Relaxed structures: I4/m Zr5Te4(110) on Im-3m W(100)

3 cells of Zr5Te4(110) on 9 of W(100), with [1-1-3] along [001]; the film is strained by +4.5% and −3.1% in the plane and +0.1% along its normal. The learned potential PET-MAD placed the film on the substrate, for up to three pairs of terminations. DFT then relaxed up to 6 Å on each side of the interface, with the rest of the substrate held and the rest of the film rigid, and the same atoms of each slab alone.

The interface (24 Te, 72 W and 30 Zr atoms), relaxed in r2SCAN+rVV10:
126
Lattice="-9.4765 0 0 -3.1589 -9.4765 0 0 0 40.32" pbc="T T F"
W -11.05 -7.898 7.392
W -7.891 -7.898 7.392
W -4.732 -7.898 7.392
W -11.05 -4.739 7.392
W -7.891 -4.739 7.392
W -4.732 -4.739 7.392
W -7.891 -1.58 7.392
W -4.732 -1.58 7.392
W -1.573 -1.58 7.392
W -9.474 -6.317 8.787
W -6.315 -6.317 8.787
W -3.156 -6.317 8.787
W -9.474 -3.158 8.787
W -6.315 -3.158 8.787
W -3.156 -3.158 8.787
W -9.474 0.001 8.787
W -6.315 0.001 8.787
W -3.156 0.001 8.787
W -11.056 -7.897 10.438
W -7.897 -7.897 10.438
W -4.738 -7.897 10.438
W -7.897 -4.738 10.438
W -4.738 -4.738 10.438
W -1.579 -4.738 10.438
W -7.897 -1.579 10.438
W -4.738 -1.579 10.438
W -1.579 -1.579 10.438
W -9.477 -6.318 11.981
W -6.318 -6.318 11.981
W -3.159 -6.318 11.981
W -9.477 -3.159 11.981
W -6.318 -3.159 11.981
W -3.159 -3.159 11.981
W -6.318 0 11.981
W -3.159 0 11.981
W 0 0 11.981
W -11.057 -7.896 13.588
W -7.899 -7.896 13.575
W -4.734 -7.895 13.579
W -11.053 -4.739 13.583
W -7.895 -4.739 13.58
W -4.732 -4.739 13.581
W -7.895 -1.577 13.577
W -4.736 -1.583 13.579
W -1.579 -1.579 13.58
W -9.479 -6.32 15.144
W -6.31 -6.313 15.123
W -3.145 -6.313 15.147
W -9.48 -3.154 15.119
W -6.304 -3.154 15.123
W -3.154 -3.17 15.137
W -9.474 -0.004 15.129
W -6.315 -0.004 15.13
W -3.162 0.001 15.109
W -7.912 -7.88 16.738
W -4.716 -7.883 16.704
W -7.875 -4.724 16.703
W -7.869 -1.571 16.738
W -4.733 -1.588 16.741
W -1.586 -1.577 16.749
W -11.067 -7.913 16.78
W -11.05 -4.747 16.773
W -4.737 -4.744 16.769
W -6.353 -9.408 18.135
W -6.304 -6.312 18.234
W -9.413 -3.138 18.154
W -6.356 -3.102 18.23
W -6.272 -0.068 18.238
W -3.229 -9.43 18.284
W -3.14 -6.377 18.263
W -9.461 -6.308 18.28
W -3.138 -3.212 18.268
Te -5.019 -7.948 20.093
Te -7.662 -4.812 20.117
Zr -7.994 -7.873 20.192
Zr -10.628 -4.495 20.231
Zr -2.93 -1.42 20.403
Te -9.506 -1.691 20.465
Te -10.878 -7.353 20.824
Te -5.834 -1.088 20.943
Te -3.858 -4.191 20.961
Zr -5.792 -5.967 22.215
Zr -3.513 -8.995 22.32
Zr -7.782 -2.82 22.377
Zr -8.889 -5.853 22.73
Zr -6.731 -9.044 22.752
Zr -1.565 -2.706 22.804
Zr -2.544 -5.817 23.122
Zr -9.912 -8.908 23.18
Zr -4.728 -2.639 23.243
Te -4.646 -7.493 24.478
Te -6.736 -4.417 24.532
Te -8.841 -1.192 24.512
Zr -7.454 -7.187 25.189
Zr -9.56 -4.028 25.189
Zr -2.189 -0.869 25.189
Te -10.342 -6.894 25.279
Te -2.972 -3.735 25.279
Te -5.078 -0.577 25.279
Te -6.416 -6.487 27.84
Te -8.522 -3.328 27.84
Te -1.151 -0.169 27.84
Zr -7.199 -9.342 27.928
Zr -9.305 -6.183 27.928
Zr -1.934 -3.024 27.928
Te -10.002 -8.995 28.648
Te -2.631 -5.837 28.648
Te -4.737 -2.678 28.648
Zr -4.699 -7.587 29.902
Zr -6.805 -4.428 29.902
Zr -8.911 -1.269 29.902
Zr -7.858 -7.49 30.33
Zr -9.964 -4.331 30.33
Zr -2.594 -1.172 30.33
Zr -10.996 -7.383 30.879
Zr -3.625 -4.225 30.879
Zr -5.731 -1.066 30.879
Te -3.579 -9.137 32.127
Te -5.685 -5.978 32.127
Te -7.791 -2.819 32.127
Zr -6.409 -8.793 32.559
Zr -8.515 -5.634 32.559
Zr -1.144 -2.475 32.559
Te -9.244 -8.45 32.934
Te -1.873 -5.291 32.934
Te -3.979 -2.132 32.934

The strained slab of I4/m Zr5Te4(110) alone (24 Te and 30 Zr atoms), relaxed in r2SCAN+rVV10:
54
Lattice="-9.4765 0 0 -3.1589 -9.4765 0 0 0 25.92" pbc="T T F"
Te -5.318 -8.02 6.604
Te -7.423 -4.861 6.604
Te -9.529 -1.702 6.604
Zr -8.152 -7.688 6.987
Zr -10.258 -4.529 6.987
Zr -2.888 -1.37 6.987
Te -10.975 -7.35 7.393
Te -3.604 -4.191 7.393
Te -5.71 -1.032 7.393
Zr -3.538 -9.061 8.663
Zr -5.644 -5.902 8.663
Zr -7.75 -2.743 8.663
Zr -6.726 -9.004 9.198
Zr -8.832 -5.846 9.198
Zr -1.462 -2.687 9.198
Zr -9.907 -8.95 9.626
Zr -2.537 -5.791 9.626
Zr -4.643 -2.632 9.626
Te -4.592 -7.505 10.891
Te -6.698 -4.346 10.891
Te -8.803 -1.187 10.891
Zr -7.399 -7.167 11.599
Zr -9.505 -4.008 11.599
Zr -2.134 -0.849 11.599
Te -10.288 -6.874 11.689
Te -2.917 -3.715 11.689
Te -5.023 -0.556 11.689
Zr -7.144 -9.322 14.338
Te -6.361 -6.466 14.251
Zr -9.25 -6.163 14.338
Te -8.467 -3.308 14.251
Zr -1.879 -3.004 14.338
Te -1.097 -0.149 14.251
Te -9.947 -8.975 15.058
Te -2.576 -5.816 15.058
Te -4.682 -2.658 15.058
Zr -4.644 -7.567 16.312
Zr -6.75 -4.408 16.312
Zr -8.856 -1.249 16.312
Zr -7.804 -7.47 16.74
Zr -9.91 -4.311 16.74
Zr -2.539 -1.152 16.74
Zr -10.941 -7.363 17.289
Zr -3.57 -4.204 17.289
Zr -5.676 -1.046 17.289
Te -3.525 -9.117 18.538
Te -5.631 -5.958 18.538
Te -7.737 -2.799 18.538
Zr -6.354 -8.773 18.97
Zr -8.46 -5.614 18.97
Zr -1.089 -2.455 18.97
Te -9.19 -8.43 19.344
Te -1.819 -5.271 19.344
Te -3.925 -2.112 19.344
